Relaxed surfaces of PdCo3Pt2 (P4/mmm)

Miller indices refer to the conventional cell with roughly a = 2.7 Å, c = 11.1 Å. A slab's termination, or an adsorbate's site, needn't be the most stable one. Unless it was free, the lattice is the bulk crystal's, which may come from another functional.

A (103) slab (12 Co, 4 Pd and 8 Pt atoms, net moment 29.1 μB), relaxed in r2SCAN:
24
Lattice="2.667 0 0 0 13.7772 0 0 0 20.8011" pbc="T T F"
Pt 0 3.078 7.137
Pt 0 7.645 7.148
Pd 0 12.228 7.118
Co 1.334 0.731 7.229
Co 1.334 5.306 7.241
Co 1.334 9.865 7.254
Pt 0 1.451 9.301
Co 1.334 3.737 9.312
Pt 0 6.056 9.328
Co 1.334 8.327 9.319
Pd 0 10.641 9.306
Co 1.334 12.915 9.287
Co 1.334 2.295 11.489
Pt 0 4.582 11.501
Co 1.334 6.895 11.514
Pd 0 9.168 11.495
Co 1.334 11.483 11.482
Pt 0 13.754 11.473
Co 1.334 9.945 13.547
Co 1.334 0.727 13.561
Co 1.334 5.302 13.572
Pt 0 2.954 13.664
Pd 0 7.582 13.683
Pt 0 12.165 13.653

A (103) slab with O added as an adsorbate (36 Co, 1 O, 12 Pd and 24 Pt atoms, net moment 87.9 μB), relaxed in r2SCAN with the first 36 atoms held:
73
Lattice="8.0011 0 0 0 13.7772 0 0 0 20.8011" pbc="T T F"
Pt 0 3.078 5.887
Pt 2.667 3.078 5.887
Pt 5.334 3.078 5.887
Pt 0 7.645 5.898
Pt 2.667 7.645 5.898
Pt 5.334 7.645 5.898
Pd 0 12.228 5.868
Pd 2.667 12.228 5.868
Pd 5.334 12.228 5.868
Co 1.334 0.731 5.979
Co 4.001 0.731 5.979
Co 6.668 0.731 5.979
Co 1.334 5.306 5.991
Co 4.001 5.306 5.991
Co 6.668 5.306 5.991
Co 1.334 9.865 6.004
Co 4.001 9.865 6.004
Co 6.668 9.865 6.004
Co 1.334 12.915 8.037
Co 4.001 12.915 8.037
Co 6.668 12.915 8.037
Pt 0 1.451 8.051
Pt 2.667 1.451 8.051
Pt 5.334 1.451 8.051
Co 1.334 3.737 8.062
Co 4.001 3.737 8.062
Co 6.668 3.737 8.062
Pt 0 6.056 8.078
Pt 2.667 6.056 8.078
Pt 5.334 6.056 8.078
Co 1.334 8.327 8.069
Co 4.001 8.327 8.069
Co 6.668 8.327 8.069
Pd 0 10.641 8.056
Pd 2.667 10.641 8.056
Pd 5.334 10.641 8.056
Co 1.351 2.265 10.231
Co 4.001 2.267 10.225
Co 6.651 2.265 10.231
Co 1.321 6.868 10.249
Co 6.68 6.868 10.249
Pd 0 9.127 10.227
Pd 2.672 9.148 10.232
Pd 5.329 9.148 10.232
Co 4.001 11.467 10.228
Pt 0 13.736 10.204
Pt 2.67 13.715 10.202
Pt 5.331 13.715 10.202
Pt 0 4.554 10.264
Pt 2.657 4.571 10.264
Pt 5.344 4.571 10.264
Co 4.001 6.867 10.261
Co 1.316 11.459 10.26
Co 6.685 11.459 10.26
Co 1.394 0.678 12.332
Co 6.607 0.678 12.332
Co 1.293 9.943 12.285
Co 4.001 9.916 12.333
Co 6.708 9.943 12.285
Co 4.001 0.673 12.35
Pt 0 2.819 12.36
Pt 2.675 2.902 12.396
Pt 5.326 2.902 12.396
Co 1.393 5.254 12.431
Co 4.001 5.256 12.353
Co 6.608 5.254 12.431
Pd 2.679 7.571 12.403
Pd 5.322 7.571 12.403
Pt 2.675 12.125 12.403
Pt 5.327 12.125 12.403
Pt 0 12.187 12.418
Pd 0 7.679 12.473
O 0 5.796 13.501

A (103) slab with O added as an adsorbate (36 Co, 1 O, 12 Pd and 24 Pt atoms, net moment 88.2 μB), relaxed in r2SCAN with the first 36 atoms held:
73
Lattice="8.0011 0 0 0 13.7772 0 0 0 20.8011" pbc="T T F"
Pt 0 3.078 5.887
Pt 2.667 3.078 5.887
Pt 5.334 3.078 5.887
Pt 0 7.645 5.898
Pt 2.667 7.645 5.898
Pt 5.334 7.645 5.898
Pd 0 12.228 5.868
Pd 2.667 12.228 5.868
Pd 5.334 12.228 5.868
Co 1.334 0.731 5.979
Co 4.001 0.731 5.979
Co 6.668 0.731 5.979
Co 1.334 5.306 5.991
Co 4.001 5.306 5.991
Co 6.668 5.306 5.991
Co 1.334 9.865 6.004
Co 4.001 9.865 6.004
Co 6.668 9.865 6.004
Co 1.334 12.915 8.037
Co 4.001 12.915 8.037
Co 6.668 12.915 8.037
Pt 0 1.451 8.051
Pt 2.667 1.451 8.051
Pt 5.334 1.451 8.051
Co 1.334 3.737 8.062
Co 4.001 3.737 8.062
Co 6.668 3.737 8.062
Pt 0 6.056 8.078
Pt 2.667 6.056 8.078
Pt 5.334 6.056 8.078
Co 1.334 8.327 8.069
Co 4.001 8.327 8.069
Co 6.668 8.327 8.069
Pd 0 10.641 8.056
Pd 2.667 10.641 8.056
Pd 5.334 10.641 8.056
Co 4.001 2.265 10.238
Pt 0 4.546 10.238
Pt 2.663 4.556 10.239
Pt 5.338 4.556 10.239
Pd 0 9.131 10.244
Co 4.001 11.457 10.224
Pt 0 13.737 10.202
Pt 2.669 13.716 10.202
Pt 5.333 13.716 10.202
Co 1.347 2.258 10.252
Co 6.654 2.258 10.252
Co 1.314 6.867 10.251
Co 4.001 6.861 10.257
Co 6.687 6.867 10.251
Pd 2.662 9.152 10.264
Pd 5.339 9.152 10.264
Co 1.312 11.447 10.282
Co 6.689 11.447 10.282
Co 1.407 0.717 12.326
Co 4.001 0.718 12.332
Co 6.594 0.717 12.326
Co 1.282 5.259 12.316
Co 4.001 5.263 12.331
Co 6.719 5.259 12.316
Co 4.001 9.912 12.337
Pt 0 2.894 12.399
Pt 2.669 2.947 12.417
Pt 5.332 2.947 12.417
Pd 2.681 7.512 12.406
Pd 5.32 7.512 12.406
Co 1.38 9.985 12.424
Co 6.621 9.985 12.424
Pt 2.684 12.148 12.399
Pt 5.317 12.148 12.399
Pt 0 12.278 12.42
Pd 0 7.452 12.481
O 0 9.364 13.45

A (103) slab with O added as an adsorbate (36 Co, 1 O, 12 Pd and 24 Pt atoms, net moment 87.8 μB), relaxed in r2SCAN with the first 36 atoms held:
73
Lattice="8.0011 0 0 0 13.7772 0 0 0 20.8011" pbc="T T F"
Pt 0 3.078 5.887
Pt 2.667 3.078 5.887
Pt 5.334 3.078 5.887
Pt 0 7.645 5.898
Pt 2.667 7.645 5.898
Pt 5.334 7.645 5.898
Pd 0 12.228 5.868
Pd 2.667 12.228 5.868
Pd 5.334 12.228 5.868
Co 1.334 0.731 5.979
Co 4.001 0.731 5.979
Co 6.668 0.731 5.979
Co 1.334 5.306 5.991
Co 4.001 5.306 5.991
Co 6.668 5.306 5.991
Co 1.334 9.865 6.004
Co 4.001 9.865 6.004
Co 6.668 9.865 6.004
Co 1.334 12.915 8.037
Co 4.001 12.915 8.037
Co 6.668 12.915 8.037
Pt 0 1.451 8.051
Pt 2.667 1.451 8.051
Pt 5.334 1.451 8.051
Co 1.334 3.737 8.062
Co 4.001 3.737 8.062
Co 6.668 3.737 8.062
Pt 0 6.056 8.078
Pt 2.667 6.056 8.078
Pt 5.334 6.056 8.078
Co 1.334 8.327 8.069
Co 4.001 8.327 8.069
Co 6.668 8.327 8.069
Pd 0 10.641 8.056
Pd 2.667 10.641 8.056
Pd 5.334 10.641 8.056
Co 4.001 2.265 10.241
Pt 0 4.553 10.249
Pt 2.662 4.554 10.242
Pt 5.339 4.554 10.242
Co 1.33 6.869 10.238
Co 6.671 6.869 10.238
Co 1.293 11.457 10.231
Co 4.001 11.462 10.214
Co 6.708 11.457 10.231
Pt 0 13.728 10.227
Pt 2.668 13.72 10.197
Pt 5.333 13.72 10.197
Co 1.338 2.256 10.254
Co 6.663 2.256 10.254
Co 4.001 6.862 10.256
Pd 0 9.13 10.252
Pd 2.665 9.162 10.264
Pd 5.336 9.162 10.264
Co 1.375 0.692 12.325
Co 6.627 0.692 12.325
Co 1.316 5.243 12.334
Co 4.001 5.231 12.336
Co 6.685 5.243 12.334
Co 4.001 9.889 12.331
Co 4.001 0.692 12.353
Pt 0 2.906 12.4
Pt 2.67 2.917 12.411
Pt 5.331 2.917 12.411
Pd 0 7.476 12.425
Pd 2.673 7.492 12.404
Pd 5.328 7.492 12.404
Co 1.431 9.869 12.426
Co 6.571 9.869 12.426
Pt 2.69 12.135 12.366
Pt 5.312 12.135 12.366
Pt 0 12.238 12.455
O 0 10.366 13.482
